Relaxed structures: P63/mmc Pr(0001) on Pnma TiSi(001)

4 cells of Pr(0001) on 2 of TiSi(001), with [2-1-10] along [010]; the film is strained by +0.7% and −2.7% in the plane and +1.3% along its normal. The learned potential PET-MAD placed the film on the substrate, for up to three pairs of terminations. DFT then relaxed up to 6 Å on each side of the interface, with the rest of the substrate held and the rest of the film rigid, and the same atoms of each slab alone.

The interface (Pr16Si20Ti20), relaxed in r2SCAN+rVV10:
56
Lattice="-7.2539 0 0 -3.6269 -6.4998 0 0 0 35.84" pbc="T T F"
Si -8.162 -6.284 6.907
Si -4.535 -6.284 6.907
Ti -6.35 -4.592 7.005
Ti -2.723 -4.592 7.005
Si -8.163 -2.946 7.831
Si -4.536 -2.946 7.831
Ti -6.349 -1.117 8.067
Ti -2.722 -1.117 8.067
Ti -8.162 -5.337 9.354
Ti -4.535 -5.337 9.354
Si -6.348 -3.519 9.389
Si -2.721 -3.519 9.389
Ti -8.161 -2.097 10.514
Ti -4.534 -2.097 10.514
Si -6.348 -0.286 10.466
Si -2.721 -0.286 10.466
Ti -6.347 -4.393 11.802
Ti -2.72 -4.393 11.802
Si -8.161 -6.214 11.885
Si -4.534 -6.214 11.885
Si -8.161 -2.964 12.935
Si -4.534 -2.964 12.935
Ti -6.347 -1.148 13.008
Ti -2.72 -1.148 13.008
Ti -8.159 -5.353 14.294
Ti -4.532 -5.352 14.294
Si -6.347 -3.533 14.387
Si -2.72 -3.533 14.387
Si -6.346 -0.281 15.405
Si -2.719 -0.281 15.405
Ti -8.161 -2.13 15.545
Ti -4.534 -2.13 15.545
Ti -6.344 -4.373 16.787
Ti -2.718 -4.373 16.786
Si -8.158 -6.205 16.905
Si -4.531 -6.205 16.904
Ti -6.34 -1.284 17.803
Ti -2.712 -1.283 17.803
Si -8.157 -3.11 18.11
Si -4.529 -3.11 18.11
Pr -8.14 -5.756 19.869
Pr -4.512 -5.757 19.868
Pr -6.357 -2.537 20.544
Pr -2.73 -2.533 20.545
Pr -8.846 -4.331 23.257
Pr -5.218 -4.333 23.256
Pr -7.196 -1.014 23.402
Pr -3.57 -1.012 23.402
Pr -9.198 -6.263 26.389
Pr -5.572 -6.263 26.389
Pr -7.385 -3.013 26.389
Pr -3.758 -3.013 26.389
Pr -9.213 -4.096 29.196
Pr -5.586 -4.096 29.196
Pr -7.4 -0.846 29.196
Pr -3.773 -0.846 29.196

The strained slab of P63/mmc Pr(0001) alone (Pr16), relaxed in r2SCAN+rVV10:
16
Lattice="-7.2539 0 0 -3.6269 -6.4998 0 0 0 22.4" pbc="T T F"
Pr -7.325 -3.312 6.692
Pr -3.691 -3.33 6.696
Pr -5.531 -0.099 6.719
Pr -1.867 -0.103 6.709
Pr -9.129 -4.505 9.547
Pr -5.495 -4.506 9.54
Pr -3.694 -1.252 9.55
Pr -7.321 -1.273 9.592
Pr -9.111 -6.354 12.807
Pr -5.484 -6.354 12.807
Pr -7.297 -3.104 12.807
Pr -3.67 -3.104 12.807
Pr -9.125 -4.187 15.614
Pr -5.498 -4.187 15.614
Pr -7.312 -0.937 15.614
Pr -3.685 -0.937 15.614
